Relaxed structures: V2AgO6

Films of V2AgO6 with (100) faces were cut to different thicknesses. Each has the bulk's composition, and bare surfaces. Indices refer to the conventional cell of the ordered crystal (P-1). The in-plane lattice was held at the bulk's, and all atoms relaxed.

The (100) surface of V2AgO6 (P-1), 3.5 Å film, spin-polarized, relaxed in PBEsol:
9
Lattice="6.9161 -0.0004 0 -0.9885 5.0406 0 0 0 15.0655" pbc="T T F"
O 3.45 1.72 6.375
O 0.736 0.781 6.752
V 1.899 1.843 7.288
O 1.19 3.351 7.42
Ag 6.109 4.012 7.533
O 4.113 4.673 7.646
V 4.393 1.142 7.777
O 5.556 2.203 8.314
O 2.841 1.264 8.69

The (100) surface of V2AgO6 (P-1), 6.9 Å film, spin-polarized, relaxed in PBEsol:
18
Lattice="6.9161 -0.0004 0 -0.9885 5.0406 0 0 0 18.5223" pbc="T T F"
O 0.58 0.874 6.476
O 3.324 1.754 6.488
V 1.691 1.923 7.141
O 1.035 3.467 7.162
Ag 5.977 4.105 7.302
O 4.024 4.813 7.424
V 4.245 1.145 7.946
O 5.439 2.28 8.148
O 2.303 1.373 8.702
O 4.17 0.583 9.821
O 0.046 4.716 10.374
V 2.228 0.811 10.576
O 1.46 2.184 11.098
Ag -0.493 2.892 11.22
V 4.781 0.033 11.381
O 4.449 3.53 11.361
O 3.149 0.202 12.034
O 5.893 1.082 12.046

The (100) surface of V2AgO6 (P-1), 10.4 Å film, spin-polarized, relaxed in PBEsol:
27
Lattice="6.9161 -0.0004 0 -0.9885 5.0406 0 0 0 21.979" pbc="T T F"
O 0.499 0.943 6.508
O 3.297 1.812 6.537
V 1.622 2.033 7.085
O 0.937 3.564 7.056
Ag 5.889 4.199 7.39
O 3.935 4.907 7.634
V 4.137 1.256 8.075
O 5.344 2.381 8.288
O 2.165 1.588 8.691
O 3.884 0.722 9.964
O -0.096 4.8 10.102
V 2.015 0.921 10.493
O 4.363 3.665 10.902
Ag 6.291 2.984 10.99
O 1.303 2.304 11.077
V 4.64 0.007 11.486
O 5.762 1.168 11.877
O 2.771 0.206 12.015
O 3.502 4.381 13.288
O 0.322 3.587 13.691
V 1.529 4.712 13.904
O 1.731 1.061 14.345
Ag -0.223 1.77 14.589
O 4.729 2.404 14.923
V 4.044 3.935 14.894
O 2.369 4.156 15.442
O 5.168 5.025 15.471

The (100) surface of V2AgO6 (P-1), 13.8 Å film, spin-polarized, relaxed in PBEsol:
36
Lattice="6.9161 -0.0004 0 -0.9885 5.0406 0 0 0 25.4357" pbc="T T F"
O 0.499 0.927 6.458
O 3.309 1.825 6.543
V 1.613 2.029 7.033
O 0.914 3.553 7.015
Ag 5.875 4.207 7.392
O 3.932 4.936 7.684
V 4.115 1.277 8.113
O 5.306 2.419 8.345
O 2.125 1.58 8.648
O 3.807 0.764 10.001
O -0.221 4.861 10.078
V 1.899 0.985 10.441
O 1.181 2.385 10.972
Ag 6.162 3.059 11.011
O 4.218 3.711 11.094
V 4.511 0.09 11.594
O 5.679 1.226 11.917
O 2.612 0.325 11.996
O 3.236 4.616 13.44
O 0.169 3.714 13.519
V 1.337 4.85 13.841
O 1.63 1.23 14.341
Ag -0.314 1.881 14.424
O 4.667 2.555 14.464
V 3.949 3.956 14.995
O 6.069 0.08 15.358
O 2.041 4.177 15.435
O 3.723 3.361 16.788
O 0.542 2.522 17.091
V 1.733 3.664 17.323
O 1.916 0.004 17.752
Ag -0.027 0.733 18.044
O 4.934 1.387 18.421
V 4.235 2.911 18.402
O 2.539 3.116 18.893
O 5.349 4.013 18.977
